Relaxed surfaces of SbLiAlCu3O6 (P312)

Miller indices refer to the conventional cell with roughly a = 5.2 Å, c = 11.5 Å. A slab's termination, or an adsorbate's site, needn't be the most stable one. Unless it was free, the lattice is the bulk crystal's, which may come from another functional.

A (10-10) slab (6 Al, 18 Cu, 6 Li, 36 O and 6 Sb atoms), relaxed in r2SCAN with the first 24 atoms held:
72
Lattice="5.1619 0 0 0 11.4567 0 0 0 26.2519" pbc="T T F"
Li 0 0 11.61
Al 0 5.728 11.61
O 1.847 1.022 11.659
Cu 1.719 2.862 11.654
O 1.612 4.705 11.697
O 3.55 6.752 11.697
Cu 3.443 8.594 11.654
O 3.315 10.435 11.659
O 4.281 4.705 12.963
O 0.881 6.752 12.963
Al 2.581 0 13.1
Cu 4.264 2.862 13.077
Sb 2.581 5.728 13.1
Cu 0.897 8.594 13.077
O 4.196 1.022 13.186
O 0.966 10.435 13.186
O 1.7 1.022 14.456
O 3.462 10.435 14.456
Sb 0 0 14.591
Cu 1.76 2.862 14.57
O 1.85 4.705 14.641
Li 0 5.728 14.591
O 3.312 6.752 14.641
Cu 3.402 8.594 14.57
Li 2.581 0 7.182
O 4.052 4.756 7.198
O 1.11 6.701 7.198
O 4.285 1.091 7.267
O 0.876 10.366 7.267
Cu 4.151 2.844 7.364
Cu 1.011 8.612 7.364
Al 2.581 5.728 7.489
Al 0 0 8.418
O 1.648 4.634 8.522
O 3.514 6.822 8.522
Sb 0 5.728 8.605
O 1.602 1.008 8.712
Cu 1.672 2.805 8.686
Cu 3.49 8.652 8.686
O 3.56 10.449 8.712
O 4.274 1.019 10.044
O 0.888 10.438 10.044
Sb 2.581 0 10.11
Cu 4.308 2.847 10.077
O 4.407 4.718 10.133
O 0.755 6.739 10.133
Cu 0.854 8.609 10.077
Li 2.581 5.728 10.261
O 4.445 1.033 16.108
Cu 4.301 2.881 16.116
O 4.202 4.73 16.137
Al 2.581 5.728 16.099
O 0.959 6.727 16.137
Cu 0.861 8.575 16.116
O 0.717 10.423 16.108
Li 2.581 0 16.183
O 1.692 4.666 17.416
O 3.47 6.791 17.416
Cu 1.708 2.833 17.55
Cu 3.454 8.623 17.55
Al 0 0 17.624
Sb 0 5.728 17.643
O 1.637 1.017 17.741
O 3.525 10.44 17.741
Cu 4.259 2.901 18.727
Cu 0.903 8.556 18.727
O 4.297 1.117 18.804
O 0.865 10.34 18.804
O 4.253 4.676 18.988
Li 2.581 5.728 18.968
O 0.909 6.78 18.988
Sb 2.581 0 19.23

A (11-20) slab (8 Al, 24 Cu, 8 Li, 48 O and 8 Sb atoms), relaxed in r2SCAN:
96
Lattice="8.9407 0 0 0 11.4567 0 0 0 23.9608" pbc="T T F"
O 5.892 1.034 7.113
O 2.868 4.882 7.065
O 0.23 0.911 7.182
O 6.156 4.685 7.224
Cu 0.114 2.698 7.332
Cu 5.976 2.887 7.253
Cu 2.912 3.051 7.304
O 2.95 1.222 7.435
O 8.9 4.533 7.432
Li 4.58 5.427 7.846
Li 7.556 0.317 7.854
Al 1.504 0.226 8.125
Sb 4.489 0.204 8.101
Al 7.425 5.456 8.115
Sb 1.455 5.593 8.123
O 8.824 6.794 8.344
O 2.924 10.422 8.355
Cu 0.05 8.576 8.832
O 6.169 6.749 8.939
Cu 2.847 8.644 8.863
O 0.259 10.399 8.975
O 5.775 10.424 9.027
O 2.722 6.82 9.075
Cu 5.959 8.588 9.051
O 1.487 1.002 9.817
Cu 7.434 2.83 9.842
O 7.419 4.697 9.806
O 4.576 1.046 9.864
O 7.417 0.977 9.929
Cu 1.513 2.861 9.87
Cu 4.461 2.909 9.881
O 1.565 4.725 9.876
O 4.376 4.76 9.923
Sb 5.942 5.755 10.643
Al 2.939 5.786 10.684
Sb 0.016 11.403 10.66
Al 5.957 11.441 10.669
Li 2.991 0.117 10.811
Li 8.913 5.596 10.825
O 4.397 6.803 11.365
O 7.395 10.391 11.374
Cu 4.459 8.643 11.504
Cu 7.409 8.557 11.545
O 1.568 6.743 11.609
Cu 1.501 8.587 11.641
O 4.581 10.479 11.582
O 7.361 6.72 11.658
O 1.431 10.429 11.672
O 5.901 1.027 12.288
Cu 5.971 2.87 12.32
O 2.891 4.736 12.302
O 0.111 0.978 12.378
Cu 2.939 2.9 12.416
O 6.039 4.714 12.351
Cu 8.929 2.814 12.457
O 2.925 1.066 12.587
O 8.868 4.654 12.596
Li 4.443 5.861 13.136
Li 7.462 11.34 13.15
Al 1.487 0.016 13.292
Sb 4.486 0.053 13.3
Sb 1.472 5.702 13.318
Al 7.409 5.67 13.277
O 8.846 6.697 14.038
O 2.946 10.479 14.032
O 6.035 6.732 14.085
Cu 8.932 8.548 14.08
Cu 2.963 8.627 14.119
Cu 5.983 8.596 14.091
O 0.105 10.411 14.097
O 5.957 10.454 14.143
O 2.949 6.76 14.155
O 1.305 1.033 14.934
Cu 1.488 2.869 14.91
O 7.192 4.637 14.886
O 4.73 1.058 14.986
O 1.699 4.707 15.022
Cu 7.317 2.813 15.098
Cu 4.52 2.88 15.129
O 7.394 1.035 15.606
O 4.354 4.663 15.617
Sb 5.926 5.864 15.838
Al 2.954 6.001 15.846
Al 5.974 11.231 15.835
Sb 0.018 11.253 15.86
Li 0.109 6.029 16.115
Li 3.086 11.14 16.106
O 4.43 6.924 16.529
O 7.421 10.235 16.525
Cu 4.585 8.759 16.629
O 1.685 6.771 16.737
Cu 7.382 8.406 16.657
Cu 1.505 8.57 16.708
O 1.422 10.422 16.848
O 4.7 10.546 16.779
O 7.339 6.574 16.896
